Relaxed structures: In0.75Al0.25As0.1875P0.8125/GaAs on GaAs(110)

Each layer is strained to the substrate's lattice, and an alloy is one quasirandom cell.

Bulk In0.75Al0.25As0.1875P0.8125, strained in its (110) plane (4 Al, 3 As, 12 In and 13 P atoms), relaxed in r2SCAN+rVV10:
32
Lattice="7.9917 0 0 0 11.302 0 0 0 8.3865" pbc="T T T"
P 2.109 4.266 1.024
P 5.884 4.285 1.032
In 0.011 5.675 1.026
Al 3.985 5.654 1.008
P 5.888 9.973 1.029
In 0.026 11.281 1.021
Al 3.976 0.003 1.06
P 2.111 9.88 1.138
As 3.899 7.025 3.034
P 3.996 1.203 3.146
As 7.989 1.42 3.139
In 2.103 2.86 3.124
In 5.886 2.864 3.126
As 0.094 7.182 3.147
Al 2.059 8.586 3.131
In 5.936 8.597 3.132
P 2.123 9.85 5.158
Al 3.978 11.298 5.233
P 2.015 4.181 5.258
P 5.975 4.2 5.256
In 0.011 5.675 5.264
In 3.984 5.696 5.272
P 5.879 9.941 5.265
In 0.026 11.27 5.269
P 3.976 1.172 7.34
P 0.008 1.388 7.344
P 0 7.104 7.337
In 2.06 2.799 7.354
In 5.923 2.789 7.356
P 3.993 6.958 7.446
In 2.056 8.532 7.358
In 5.933 8.525 7.358

A superlattice of the two layers (8 Al, 38 As, 32 Ga, 24 In and 26 P atoms), relaxed in r2SCAN:
128
Lattice="7.9917 0 0 0 11.302 0 0 0 32.7565" pbc="T T T"
P 5.888 9.888 0.935
P 2.102 4.204 0.962
P 5.889 4.23 0.988
In 0.012 5.624 1.039
Al 3.983 5.604 0.986
In 0.027 11.221 0.975
P 2.11 9.796 1.077
Al 3.979 11.245 1.101
As 3.895 6.963 3.019
As 7.989 1.342 3.112
In 2.101 2.792 3.075
In 5.888 2.798 3.087
Al 2.058 8.532 3.101
In 5.933 8.543 3.078
P 3.998 1.134 3.17
As 0.094 7.131 3.152
P 2.125 9.788 5.134
P 2.018 4.114 5.218
P 5.976 4.134 5.223
P 5.88 9.872 5.23
Al 3.981 11.229 5.24
In 0.012 5.61 5.257
In 3.986 5.635 5.256
In 0.026 11.207 5.255
P 3.976 1.114 7.33
P 0.009 1.321 7.335
In 2.057 2.74 7.324
In 5.927 2.726 7.327
P 0 7.035 7.332
In 2.053 8.466 7.331
In 5.938 8.463 7.332
P 3.995 6.896 7.43
P 2.109 4.202 9.387
P 5.886 4.224 9.389
In 0.013 5.614 9.412
Al 3.985 5.589 9.377
P 5.891 9.908 9.394
In 0.027 11.225 9.411
Al 3.979 11.239 9.424
P 2.11 9.818 9.492
As 3.894 6.956 11.41
P 3.999 1.142 11.499
As 7.989 1.36 11.541
In 2.104 2.799 11.49
In 5.886 2.806 11.483
As 0.096 7.12 11.535
Al 2.058 8.523 11.479
In 5.934 8.528 11.496
P 2.12 9.79 13.492
P 2.015 4.118 13.628
P 5.978 4.151 13.605
P 5.886 9.874 13.631
Al 3.983 11.231 13.575
In 0.015 5.614 13.659
In 3.982 5.643 13.666
In 0.028 11.207 13.678
P 3.986 1.176 15.628
In 2.023 2.745 15.73
In 5.966 2.739 15.693
In 2.014 8.478 15.681
In 5.977 8.473 15.732
P 0.004 1.267 15.811
P 0.001 6.979 15.785
P 3.994 6.957 15.818
Ga 3.995 0.054 17.725
Ga 0 0.057 17.809
As 2.001 4.308 17.826
As 5.99 4.297 17.807
Ga 3.997 5.699 17.794
Ga 7.99 5.705 17.761
As 1.996 9.971 17.827
As 5.994 9.977 17.857
As 3.994 1.483 19.736
As 0 1.489 19.789
Ga 1.998 2.893 19.807
Ga 5.992 2.893 19.799
As 3.997 7.125 19.783
As 7.989 7.12 19.767
Ga 1.998 8.531 19.796
Ga 5.993 8.533 19.814
Ga 0 0.063 21.778
Ga 3.995 0.064 21.753
As 1.999 4.303 21.8
As 5.992 4.301 21.796
Ga 0 5.713 21.774
Ga 3.995 5.713 21.784
As 1.997 9.95 21.79
As 5.994 9.954 21.798
As 0 1.475 23.776
As 3.995 1.469 23.77
Ga 1.999 2.885 23.79
Ga 5.992 2.885 23.79
As 3.996 7.127 23.782
As 7.991 7.128 23.773
Ga 1.999 8.541 23.793
Ga 5.992 8.54 23.792
Ga 0 0.059 25.767
Ga 3.994 0.063 25.784
As 1.998 4.299 25.787
As 5.992 4.298 25.791
Ga 0 5.711 25.769
Ga 3.995 5.713 25.779
As 1.997 9.949 25.799
As 5.993 9.952 25.787
As 0.001 1.47 27.758
As 3.994 1.476 27.793
Ga 1.996 2.886 27.785
Ga 5.995 2.884 27.792
As 3.996 7.132 27.774
As 7.99 7.122 27.767
Ga 1.996 8.541 27.808
Ga 5.995 8.541 27.785
Ga 3.995 0.066 29.801
Ga 7.991 0.069 29.757
As 2.003 4.303 29.78
As 5.987 4.293 29.797
Ga 3.997 5.708 29.756
Ga 7.989 5.714 29.765
As 2.002 9.955 29.82
As 5.988 9.957 29.782
As 0.002 1.538 31.703
As 7.989 7.186 31.716
Ga 2.033 2.882 31.774
Ga 5.951 2.879 31.806
As 3.996 7.073 31.776
Ga 2.036 8.526 31.823
Ga 5.953 8.533 31.773
As 3.985 1.414 31.853
